Relaxed crystal structures

As2Te2S (R-3m), relaxed in LDA:
{"group": "R-3m", "cell": {"a": 3.859, "c": 27.95}, "sites": [["As", "6c", 0, 0, 0.3874], ["Te", "6c", 0, 0, 0.2209], ["S", "3a", 0, 0, 0]]}

Hg4Te3S (I-42m), relaxed in r2SCAN+rVV10:
{"group": "I-42m", "cell": {"a": 6.383, "c": 12.699}, "sites": [["S", "2a", 0, 0, 0], ["Te", "2b", 0, 0, 0.5], ["Te", "4d", 0, 0.5, 0.25], ["Hg", "8i", 0.2324, 0.2324, 0.1183]]}
